Relaxed crystal structures

Sn2O3 (P21/c), relaxed in HSE06:
{"group": "P2_1/c", "cell": {"a": 11.297, "b": 4.84, "c": 5.756, "beta": 102.82}, "sites": [["Sn", "4e", 0.1186, 0.0028, 0.8945], ["Sn", "4e", 0.3594, -0.0016, 0.6742], ["O", "4e", 0.048, 0.6931, 0.6539], ["O", "4e", 0.1916, 0.3026, 0.1412], ["O", "4e", 0.2883, 0.6791, 0.4475]]}
